Relaxed structures from a DFT study of C on Ga's site at the Ga core of the 90° Shockley partial in GaAs (F-43m)

They can include metastable forms and reference structures, such as a clean host or a free molecule. Learned potentials proposed many of the starting structures, and made any amorphous part.

The defect in the dipole's cell (As288CGa287, charge +1), relaxed in r2SCAN:
576
Lattice="19.6274 -19.6999 0.0151 21.968 19.6999 -0.0305 0 0 16.0337" pbc="T T T"
Ga 18.001 -12.701 0.009
As 10.981 -10.252 0.018
As 17.966 -10.237 0.007
Ga 20.289 -9.43 0.005
As 20.323 -6.97 0.006
As 27.201 -6.997 0
Ga 22.642 -6.153 0.003
Ga 29.506 -6.212 0.021
Ga 8.597 -6.116 0.011
Ga 15.696 -6.136 0.003
As 29.561 -3.753 0.014
As 8.494 -3.657 0.009
As 15.829 -3.671 0.008
As 22.761 -3.692 0.003
Ga 3.81 -2.867 0.012
Ga 18.194 -2.863 0.004
Ga 25.082 -2.866 -0.005
As 18.546 -0.42 0.005
Ga 1.109 0.42 0.017
As 35.448 2.827 0.002
As 21.153 2.876 0
Ga 16.626 3.661 0.02
Ga 23.484 3.712 -0.004
Ga 37.76 3.713 -0.015
As 16.672 6.116 0.014
As 30.603 6.104 0.03
As 23.587 6.165 0
Ga 18.979 6.951 0.003
Ga 25.918 6.978 0.002
Ga 32.94 6.958 -0.002
As 12.139 9.395 -0.01
As 19.008 9.407 0.006
As 25.95 9.439 -0.002
Ga 14.431 10.198 0.029
Ga 21.309 10.249 -0.005
Ga 28.275 10.264 0.008
As 21.275 12.708 -0.009
As 28.248 12.729 -0.009
Ga 16.687 13.46 -0.008
Ga 23.579 13.539 -0.013
As 23.472 15.996 -0.024
Ga 18.848 16.798 -0.021
As 3.453 -0.416 0.073
Ga 8.026 0.431 0.068
As 14.336 2.711 0.062
Ga 30.589 3.617 0.085
As 14.404 12.637 0.07
Ga 31.871 -3.022 0.217
C 14.018 0.702 0.312
As 32.428 -0.631 0.724
Ga 11.955 0.61 1.102
As 34.722 -0.619 1.741
As 12.217 -3.58 1.825
As 15.069 -0.206 1.823
As 11.023 2.852 1.841
Ga 12.174 -6.065 1.933
Ga 14.611 -2.724 1.906
Ga 24.325 0.427 1.936
Ga 8.706 7.001 1.94
As 16.986 -16.813 2.009
Ga 19.29 -15.978 2.013
As 19.17 -13.524 2.011
As 26.048 -13.508 1.986
Ga 14.474 -12.742 2.014
Ga 21.477 -12.71 2.007
As 14.467 -10.258 2.007
As 21.438 -10.255 2.007
As 28.309 -10.268 1.988
Ga 30.618 -9.523 2.004
Ga 9.816 -9.39 2.026
Ga 16.798 -9.422 2.015
Ga 23.741 -9.433 2.006
As 30.607 -7.094 2.01
As 23.767 -6.981 2.007
As 9.825 -6.897 2.011
As 16.837 -6.948 2.019
Ga 26.073 -6.18 2.002
Ga 19.177 -6.147 2.011
As 5.027 -3.667 2.024
As 19.302 -3.686 2.02
As 26.163 -3.722 2
Ga 35.104 -3.039 2.008
Ga 21.642 -2.858 2.004
Ga 28.468 -2.94 2.015
As 28.787 -0.481 1.951
As 21.966 -0.409 1.988
Ga 4.666 0.426 2.049
Ga 39.274 0.433 1.969
Ga 17.456 0.465 1.97
As 4.247 2.873 1.994
As 17.743 2.894 2.027
As 24.641 2.873 1.99
Ga 34.158 3.574 2.007
Ga 20.049 3.716 2.009
Ga 27.014 3.669 1.999
Ga 6.5 3.753 1.959
Ga 13.231 3.774 1.998
As 27.091 6.139 2.001
As 34.103 6.076 1.993
As 13.292 6.195 1.984
As 20.132 6.162 2.008
Ga 29.439 6.944 2.04
Ga 15.582 6.976 2.016
Ga 22.442 6.994 2.003
As 15.583 9.409 2.026
As 22.474 9.449 2.002
As 29.463 9.432 2.012
Ga 17.871 10.234 2.009
Ga 24.789 10.275 2
As 17.831 12.682 2.007
As 24.762 12.735 1.994
Ga 20.116 13.522 1.996
Ga 27.081 13.572 1.999
As 20.004 15.976 1.982
Ga 22.284 16.817 1.978
As 21.962 19.275 1.981
Ga 32.89 -6.309 2.117
Ga 7.347 -2.792 2.057
As 31.71 2.769 2.138
As 32.852 -3.877 2.241
As 7.062 -0.337 2.171
Ga 31.032 0.393 2.455
As 11.808 -0.354 3.516
Ga 11.203 -2.741 3.889
As 38.077 -0.429 3.912
Ga 27.642 0.401 3.906
Ga 35.693 0.415 3.879
Ga 9.892 3.758 3.901
As 9.861 6.197 3.92
As 20.443 -16.818 4.015
Ga 22.736 -15.992 4.016
As 15.678 -13.538 4.013
As 22.619 -13.541 4.012
Ga 17.999 -12.707 4.014
Ga 24.911 -12.721 4.004
As 10.983 -10.257 4.023
As 24.865 -10.276 4.008
As 17.968 -10.245 4.014
Ga 27.161 -9.485 3.997
Ga 13.306 -9.381 4.001
Ga 20.289 -9.433 4.011
As 27.157 -7.051 4.007
As 20.323 -6.974 4.013
As 13.32 -6.887 3.975
Ga 29.468 -6.344 4.013
Ga 22.638 -6.152 4.009
Ga 8.675 -5.997 4.023
Ga 15.659 -6.049 3.989
As 29.457 -3.928 4.004
As 36.236 -3.772 4.031
As 22.754 -3.696 4.007
As 8.708 -3.486 4.022
As 15.737 -3.549 3.981
Ga 3.786 -2.874 4.015
Ga 25.071 -2.879 4.001
Ga 18.14 -2.832 4.006
As 3.458 -0.418 4.005
As 18.444 -0.389 4.035
As 25.34 -0.425 3.977
Ga 1.135 0.426 3.988
Ga 20.825 0.429 4
Ga 14.047 0.452 4.021
As 28.151 2.825 4.027
As 14.309 2.901 3.997
As 21.157 2.875 4.01
As 35.419 2.858 3.995
As 7.596 2.987 3.977
Ga 16.604 3.705 4.025
Ga 23.492 3.704 3.999
Ga 37.757 3.703 3.976
As 16.692 6.151 4.022
As 23.597 6.166 4.002
Ga 32.943 6.947 4.006
Ga 12.149 6.981 3.994
Ga 18.991 6.97 4.014
Ga 25.929 6.989 4.002
As 12.137 9.413 4.004
As 19.015 9.419 4.01
As 25.971 9.459 4
Ga 14.44 10.184 4.039
Ga 21.313 10.255 4.007
Ga 28.303 10.303 4.008
As 21.274 12.709 4
As 28.309 12.789 3.996
Ga 16.688 13.477 4.019
Ga 23.575 13.535 3.995
As 23.457 15.99 3.984
Ga 18.85 16.817 3.979
Ga 30.573 3.611 4.133
As 30.599 6.098 4.072
As 14.422 12.613 4.079
Ga 31.666 -3.049 4.246
Ga 8.069 0.593 4.264
As 31.149 -0.644 4.775
Ga 10.329 0.592 5.244
As 28.844 -0.632 5.766
As 34.778 -0.482 5.927
Ga 39.254 0.422 5.925
As 10.963 2.9 5.893
Ga 8.72 6.98 5.947
As 16.963 -16.821 6.013
Ga 19.274 -15.987 6.018
As 19.16 -13.529 6.022
As 26.051 -13.509 6.017
Ga 14.511 -12.695 6.016
Ga 21.47 -12.716 6.018
As 21.428 -10.259 6.019
As 28.315 -10.279 5.994
As 14.483 -10.224 6.002
Ga 30.616 -9.504 6.026
Ga 9.818 -9.391 6.026
Ga 16.806 -9.388 6.005
Ga 23.732 -9.442 6.011
As 30.607 -7.072 6.037
As 23.751 -6.992 6.016
As 9.827 -6.899 6.023
As 16.832 -6.915 5.992
Ga 26.058 -6.208 6.013
Ga 19.175 -6.134 6.009
Ga 12.17 -6.043 5.998
As 26.121 -3.761 6.016
As 5.002 -3.698 6.009
As 19.293 -3.677 6.004
As 12.226 -3.552 5.992
Ga 28.423 -3.038 5.991
Ga 21.635 -2.856 6.007
Ga 35.078 -2.948 6.018
Ga 7.308 -2.812 6.005
As 21.944 -0.408 6.005
Ga 4.477 0.417 6.046
Ga 24.278 0.438 5.992
As 4.244 2.879 6.004
As 17.708 2.871 6.027
As 24.618 2.881 6.012
Ga 13.238 3.724 6.005
Ga 20.024 3.696 6.013
Ga 26.977 3.697 6.003
Ga 34.238 3.692 6.037
Ga 6.511 3.753 6.005
As 13.264 6.165 6.002
As 20.13 6.152 6.015
As 27.078 6.158 6.014
As 34.157 6.156 6.01
Ga 15.561 6.964 6.028
Ga 22.441 6.98 6.007
Ga 29.422 6.973 6.048
As 15.578 9.402 6.043
As 22.472 9.437 6.008
As 29.458 9.451 6.02
Ga 17.872 10.224 6.015
Ga 24.787 10.259 6.005
As 17.841 12.668 6.012
As 24.753 12.718 5.998
Ga 20.118 13.532 6.002
Ga 27.068 13.548 5.994
As 20.007 15.989 5.988
Ga 22.289 16.829 5.987
As 21.982 19.289 5.959
Ga 32.9 -6.299 6.093
Ga 14.63 -2.759 6.054
As 6.759 -0.402 6.079
Ga 17.319 0.432 6.075
As 32.867 -3.864 6.173
As 14.934 -0.314 6.177
As 31.911 2.823 6.153
Ga 32.551 0.439 6.46
As 10.222 -0.391 7.582
Ga 10.81 -2.775 7.901
As 25.478 -0.421 7.939
Ga 27.882 0.414 7.898
Ga 35.934 0.39 7.883
Ga 9.876 3.76 7.908
As 20.436 -16.82 8.022
Ga 22.729 -15.993 8.018
As 15.682 -13.524 8.024
As 22.627 -13.535 8.02
Ga 17.998 -12.686 8.026
Ga 24.911 -12.682 8.011
As 10.98 -10.249 8.035
As 17.957 -10.216 8.022
As 24.881 -10.239 8.014
Ga 27.189 -9.451 8
Ga 13.311 -9.407 8.01
Ga 20.283 -9.418 8.022
As 20.309 -6.957 8.024
As 27.203 -7.002 8.015
As 13.349 -6.932 7.983
Ga 29.51 -6.223 8.039
Ga 8.594 -6.118 8.028
Ga 15.692 -6.114 8.02
Ga 22.631 -6.145 8.02
As 29.563 -3.761 8.032
As 36.229 -3.795 8.006
As 8.503 -3.661 8.025
As 15.814 -3.654 8.022
As 22.744 -3.683 8.02
Ga 3.812 -2.865 8.025
Ga 18.177 -2.857 8.023
Ga 25.07 -2.864 8.012
As 18.514 -0.415 8.029
As 38.233 -0.434 7.965
Ga 1.109 0.42 8.033
Ga 7.932 0.399 8.047
Ga 20.838 0.427 8.008
As 35.45 2.828 8.019
As 7.634 2.875 7.989
As 21.143 2.873 8.021
As 28.183 2.853 7.984
As 14.377 3.004 8.028
Ga 23.475 3.71 8.015
Ga 37.762 3.716 8.003
Ga 16.655 3.763 8.03
As 30.602 6.105 8.046
As 9.848 6.193 7.953
As 16.719 6.192 8.03
As 23.585 6.164 8.018
Ga 12.14 6.979 8.001
Ga 19.012 6.998 8.02
Ga 25.915 6.977 8.02
Ga 32.94 6.96 8.014
As 12.137 9.405 8.009
As 19.027 9.442 8.023
As 25.949 9.438 8.015
Ga 14.432 10.203 8.048
Ga 21.324 10.268 8.012
Ga 28.274 10.261 8.025
As 21.282 12.722 8.007
As 28.246 12.726 8.008
Ga 16.689 13.464 8.009
Ga 23.585 13.546 8.003
As 23.475 16.001 7.992
Ga 18.85 16.801 7.996
As 3.452 -0.414 8.085
Ga 30.587 3.618 8.102
As 14.405 12.641 8.088
Ga 31.872 -3.025 8.234
Ga 13.905 0.629 8.308
As 32.429 -0.633 8.741
Ga 11.65 0.6 9.285
As 34.724 -0.619 9.758
As 12.233 -3.568 9.86
As 10.972 2.916 9.894
As 16.989 -16.812 10.026
Ga 19.293 -15.976 10.028
As 19.17 -13.52 10.024
As 26.05 -13.51 10.001
Ga 14.474 -12.737 10.03
Ga 21.479 -12.709 10.022
As 14.465 -10.252 10.022
As 21.437 -10.252 10.02
As 28.31 -10.268 10.004
Ga 30.623 -9.534 10.034
Ga 9.816 -9.39 10.044
Ga 16.792 -9.401 10.038
Ga 23.741 -9.432 10.02
As 30.61 -7.102 10.034
As 23.764 -6.979 10.019
As 9.825 -6.898 10.028
Ga 26.072 -6.181 10.015
Ga 19.165 -6.134 10.035
Ga 12.171 -6.049 9.953
As 5.024 -3.67 10.039
As 19.282 -3.673 10.049
As 26.16 -3.723 10.012
Ga 35.105 -3.04 10.026
Ga 21.625 -2.851 10.027
Ga 28.466 -2.943 10.028
Ga 14.665 -2.787 10.016
As 28.784 -0.483 9.962
As 21.94 -0.403 10.018
Ga 24.306 0.427 9.958
Ga 39.281 0.434 9.989
As 4.24 2.871 10.008
As 17.722 2.872 10.032
As 24.634 2.872 10.009
Ga 34.159 3.575 10.024
Ga 20.024 3.705 10.028
Ga 27.01 3.668 10.017
Ga 6.493 3.75 9.967
Ga 13.206 3.818 9.99
As 27.089 6.138 10.019
As 34.103 6.077 10.009
As 13.275 6.231 10.027
As 20.132 6.157 10.024
Ga 8.708 7.003 9.954
Ga 15.578 6.984 10.032
Ga 22.44 6.991 10.022
As 15.583 9.417 10.047
As 22.474 9.447 10.019
As 29.462 9.431 10.03
Ga 17.873 10.241 10.027
Ga 24.789 10.273 10.018
As 17.833 12.688 10.025
As 24.761 12.733 10.011
Ga 20.118 13.526 10.013
Ga 27.079 13.569 10.014
As 20.007 15.979 10
Ga 22.288 16.82 9.995
As 21.972 19.278 10.004
As 16.82 -6.921 10.053
Ga 32.891 -6.312 10.137
Ga 7.344 -2.797 10.068
Ga 4.655 0.424 10.069
Ga 17.482 0.419 10.066
Ga 29.437 6.943 10.057
As 15.192 -0.381 10.164
As 7.04 -0.343 10.19
As 31.71 2.769 10.153
As 32.854 -3.88 10.259
Ga 31.03 0.393 10.466
As 11.754 -0.379 11.619
Ga 11.175 -2.765 11.92
As 38.078 -0.43 11.929
Ga 27.643 0.4 11.918
Ga 35.694 0.415 11.895
Ga 9.852 3.797 11.912
As 20.447 -16.819 12.032
Ga 22.74 -15.994 12.035
As 15.678 -13.538 12.028
As 22.621 -13.543 12.028
Ga 18 -12.707 12.027
Ga 24.912 -12.723 12.02
As 10.982 -10.26 12.04
As 24.865 -10.277 12.022
As 17.968 -10.245 12.027
Ga 27.161 -9.486 12.013
Ga 13.305 -9.385 12.018
Ga 20.29 -9.434 12.026
As 27.157 -7.052 12.021
As 20.323 -6.975 12.026
As 13.319 -6.893 11.994
Ga 29.467 -6.344 12.031
Ga 22.638 -6.153 12.023
Ga 8.669 -6.006 12.038
As 29.457 -3.928 12.018
As 36.237 -3.773 12.05
As 22.754 -3.697 12.02
As 8.692 -3.498 12.04
Ga 3.788 -2.873 12.032
Ga 25.071 -2.88 12.015
As 3.477 -0.415 12.043
As 25.342 -0.426 11.989
Ga 1.148 0.425 12.016
As 28.151 2.824 12.041
As 14.289 2.882 11.986
As 21.153 2.874 12.028
As 35.42 2.858 12.011
As 7.573 2.989 11.997
Ga 16.587 3.692 12.024
Ga 23.489 3.704 12.018
Ga 37.759 3.703 11.992
As 16.683 6.14 12.035
As 9.848 6.222 11.954
As 23.595 6.165 12.021
Ga 32.943 6.946 12.023
Ga 18.984 6.965 12.025
Ga 25.927 6.988 12.02
As 12.139 9.399 12.045
As 19.012 9.414 12.027
As 25.969 9.457 12.018
Ga 21.31 10.253 12.023
Ga 28.3 10.3 12.025
As 21.273 12.708 12.017
As 28.304 12.784 12.013
Ga 16.687 13.474 12.039
Ga 23.575 13.535 12.012
As 23.459 15.99 12.002
Ga 18.851 16.816 11.997
Ga 15.658 -6.056 12.067
As 15.73 -3.56 12.109
Ga 18.132 -2.828 12.055
As 18.46 -0.386 12.138
Ga 20.836 0.428 12.064
Ga 30.573 3.61 12.148
As 30.598 6.097 12.089
Ga 12.15 6.962 12.051
Ga 14.438 10.179 12.063
As 14.422 12.61 12.1
Ga 13.994 0.44 12.167
Ga 31.666 -3.049 12.261
Ga 8.053 0.598 12.278
As 31.149 -0.643 12.787
Ga 10.295 0.584 13.277
As 28.846 -0.63 13.779
As 34.776 -0.483 13.942
Ga 39.253 0.422 13.942
As 10.915 2.898 13.896
As 16.964 -16.822 14.031
Ga 19.276 -15.99 14.034
As 19.161 -13.533 14.035
As 26.047 -13.506 14.039
Ga 14.511 -12.7 14.032
Ga 21.47 -12.72 14.033
As 21.43 -10.263 14.033
As 28.311 -10.269 14.018
As 14.485 -10.232 14.018
Ga 9.816 -9.397 14.044
Ga 16.813 -9.412 14.03
Ga 23.733 -9.445 14.025
As 23.753 -6.995 14.029
As 9.823 -6.906 14.04
As 16.849 -6.947 14.029
Ga 26.059 -6.209 14.028
Ga 12.169 -6.071 14.018
Ga 19.186 -6.145 14.032
As 26.124 -3.762 14.029
As 5 -3.696 14.027
As 19.31 -3.689 14.027
As 12.198 -3.583 14.019
Ga 28.424 -3.035 14.004
Ga 21.65 -2.864 14.028
Ga 35.077 -2.948 14.035
Ga 7.305 -2.811 14.025
As 21.985 -0.417 14.035
Ga 24.306 0.437 14.014
As 4.246 2.877 14.03
As 17.703 2.877 14.035
As 24.625 2.882 14.027
Ga 13.218 3.598 14.028
Ga 20.028 3.698 14.029
Ga 26.981 3.697 14.019
Ga 6.508 3.755 14.03
As 20.122 6.15 14.03
As 27.08 6.158 14.031
As 34.157 6.154 14.026
Ga 15.549 6.934 14.044
Ga 8.711 6.993 13.977
Ga 22.437 6.98 14.026
As 22.469 9.435 14.025
As 29.456 9.448 14.037
Ga 17.864 10.208 14.033
Ga 24.785 10.259 14.022
As 17.837 12.656 14.03
As 24.752 12.718 14.015
Ga 20.114 13.524 14.02
Ga 27.068 13.549 14.011
As 20.005 15.984 14.006
Ga 22.288 16.825 14.005
As 21.981 19.287 13.978
Ga 30.613 -9.498 14.05
As 30.605 -7.067 14.057
Ga 32.898 -6.298 14.111
As 6.809 -0.393 14.143
Ga 4.511 0.416 14.089
Ga 34.238 3.69 14.053
As 13.272 6.073 14.053
Ga 29.423 6.971 14.065
As 15.571 9.378 14.063
As 32.865 -3.863 14.19
Ga 14.557 -2.721 14.177
Ga 17.272 0.46 14.164
As 31.911 2.822 14.168
As 14.772 -0.183 14.511
Ga 32.549 0.439 14.475
As 10.353 -0.381 15.597
Ga 10.801 -2.793 15.915
Ga 27.897 0.414 15.916
Ga 35.93 0.389 15.898
Ga 9.896 3.769 15.93
As 20.436 -16.82 16.041
Ga 22.729 -15.993 16.041
As 15.681 -13.528 16.041
As 22.624 -13.536 16.038
Ga 24.906 -12.681 16.031
As 24.878 -10.238 16.032
Ga 13.315 -9.421 16.027
Ga 27.184 -9.445 16.022
As 13.353 -6.947 16
As 36.227 -3.798 16.022
As 25.501 -0.424 15.958
As 38.228 -0.436 15.979
Ga 20.869 0.429 16.018
As 7.652 2.891 16.016
As 28.188 2.853 16.001
As 9.849 6.198 15.976
Ga 12.144 6.966 16.013
